Relaxed structures from a DFT study of P at the Σ5 (001) twist grain boundary in bcc Mo

They can include metastable forms and reference structures, such as a clean host or a free molecule. Learned potentials proposed many of the starting structures, and made any amorphous part.

A slab (Mo163P), relaxed in r2SCAN with the first 32 atoms held:
164
Lattice="9.9636 0 0 0 9.9636 0 0 0 38.3" pbc="T T F"
Mo 6.091 0.108 15.738
Mo 8.925 0.887 15.743
Mo 5.013 2.987 15.703
Mo 1.109 5.09 15.738
Mo 3.943 5.869 15.743
Mo 0.031 7.969 15.703
Mo 1.841 2.189 15.95
Mo 8.189 3.787 15.952
Mo 6.823 7.171 15.95
Mo 3.207 8.769 15.952
Mo 3.747 1.057 17.239
Mo 6.282 4.921 17.241
Mo 8.729 6.039 17.239
Mo 1.3 9.903 17.241
Mo 6.525 2.136 17.725
Mo 3.495 3.86 17.706
Mo 1.543 7.118 17.725
Mo 8.477 8.842 17.706
Mo 9.441 1.721 18.032
Mo 0.591 4.265 18.031
Mo 4.458 6.703 18.032
Mo 5.572 9.247 18.031
Mo 1.653 2.368 19.405
Mo 8.374 3.621 19.4
Mo 6.635 7.35 19.405
Mo 3.392 8.603 19.4
Mo 7.506 0.505 19.589
Mo 4.61 1.551 19.585
Mo 5.417 4.436 19.588
Mo 2.524 5.487 19.589
Mo 9.592 6.533 19.585
Mo 0.435 9.418 19.588
P 2.961 4.019 5.392
Mo 8.835 1.13 6.522
Mo 2.074 1.987 6.49
Mo 4.939 2.991 6.495
Mo 8.234 3.942 6.517
Mo 0.953 5.042 6.455
Mo 4.104 5.93 6.478
Mo 6.786 7.07 6.502
Mo 0.214 7.784 6.494
Mo 2.83 9.06 6.527
Mo 6.212 9.895 6.512
Mo 4.005 0.994 7.914
Mo 6.997 2 7.948
Mo 6.012 4.979 7.911
Mo 8.994 5.985 7.938
Mo 2.05 6.977 7.95
Mo 5.008 7.999 7.933
Mo 8.021 8.966 7.918
Mo 1.01 9.96 7.94
Mo 0.043 2.982 7.953
Mo 3.029 3.98 7.975
Mo 6.008 0.005 9.535
Mo 5.023 2.982 9.543
Mo 1.024 4.991 9.534
Mo 4.037 5.983 9.542
Mo 7.003 6.979 9.535
Mo 0.033 7.969 9.537
Mo 8.993 0.99 9.552
Mo 2.023 1.981 9.558
Mo 8.001 3.993 9.553
Mo 3.022 8.977 9.56
Mo 4.014 1 11.104
Mo 7.008 1.996 11.095
Mo 0.035 2.989 11.099
Mo 3.031 3.984 11.092
Mo 6.021 4.981 11.097
Mo 8.996 5.979 11.108
Mo 2.028 6.981 11.094
Mo 5.014 7.975 11.094
Mo 8.009 8.96 11.09
Mo 1.032 9.96 11.106
Mo 6.014 0.009 12.672
Mo 9.002 0.988 12.68
Mo 2.018 1.997 12.724
Mo 5.015 2.992 12.669
Mo 8.016 3.981 12.723
Mo 1.029 4.992 12.672
Mo 4.024 5.968 12.675
Mo 6.997 6.978 12.716
Mo 0.035 7.968 12.665
Mo 3.033 8.963 12.726
Mo 7.008 2.012 14.229
Mo 0.035 2.988 14.223
Mo 3.026 3.966 14.23
Mo 2.025 6.994 14.228
Mo 5.018 7.973 14.222
Mo 8.007 8.946 14.226
Mo 1.071 0.007 14.259
Mo 3.978 0.989 14.258
Mo 6.053 4.991 14.256
Mo 8.962 5.968 14.259
Mo 2.522 0.503 21.051
Mo 9.501 1.533 21.06
Mo 6.527 2.493 21.065
Mo 3.499 3.497 21.069
Mo 0.528 4.454 21.054
Mo 7.505 5.486 21.057
Mo 4.518 6.519 21.054
Mo 1.544 7.474 21.071
Mo 8.481 8.477 21.064
Mo 5.509 9.436 21.059
Mo 1.528 2.488 22.622
Mo 8.499 3.503 22.619
Mo 6.51 7.469 22.621
Mo 3.516 8.484 22.623
Mo 7.503 0.505 22.655
Mo 4.518 1.5 22.656
Mo 5.508 4.489 22.654
Mo 2.522 5.486 22.66
Mo 9.501 6.484 22.66
Mo 0.526 9.472 22.66
Mo 2.52 0.504 24.196
Mo 9.494 1.502 24.203
Mo 6.511 2.497 24.19
Mo 3.519 3.495 24.208
Mo 0.532 4.488 24.195
Mo 7.505 5.483 24.204
Mo 4.516 6.489 24.196
Mo 1.528 7.479 24.212
Mo 8.497 8.471 24.202
Mo 5.51 9.472 24.203
Mo 7.512 0.508 25.797
Mo 4.521 1.492 25.797
Mo 1.527 2.497 25.783
Mo 8.497 3.502 25.79
Mo 5.501 4.488 25.795
Mo 2.513 5.497 25.801
Mo 9.512 6.49 25.8
Mo 6.509 7.479 25.783
Mo 3.506 8.466 25.793
Mo 0.536 9.462 25.8
Mo 2.524 0.497 27.343
Mo 9.493 1.492 27.343
Mo 6.508 2.497 27.294
Mo 3.521 3.503 27.346
Mo 0.527 4.5 27.34
Mo 7.513 5.483 27.346
Mo 4.507 6.481 27.341
Mo 8.509 8.477 27.344
Mo 5.502 9.475 27.343
Mo 1.527 7.479 27.4
Mo 1.526 2.496 28.895
Mo 6.507 7.478 28.894
Mo 7.474 0.515 28.969
Mo 4.525 1.531 28.972
Mo 8.491 3.465 28.971
Mo 5.541 4.479 28.969
Mo 2.502 5.46 28.957
Mo 9.47 6.505 28.96
Mo 3.546 8.455 28.96
Mo 0.551 9.5 28.959
Mo 6.509 2.497 30.318
Mo 2.554 0.628 30.402
Mo 9.629 1.482 30.409
Mo 3.384 3.516 30.412
Mo 0.495 4.368 30.4
Mo 7.526 5.623 30.411
Mo 4.637 6.449 30.401
Mo 8.377 8.509 30.403
Mo 5.489 9.337 30.407
Mo 1.524 2.5 31.786
Mo 6.507 7.481 31.786
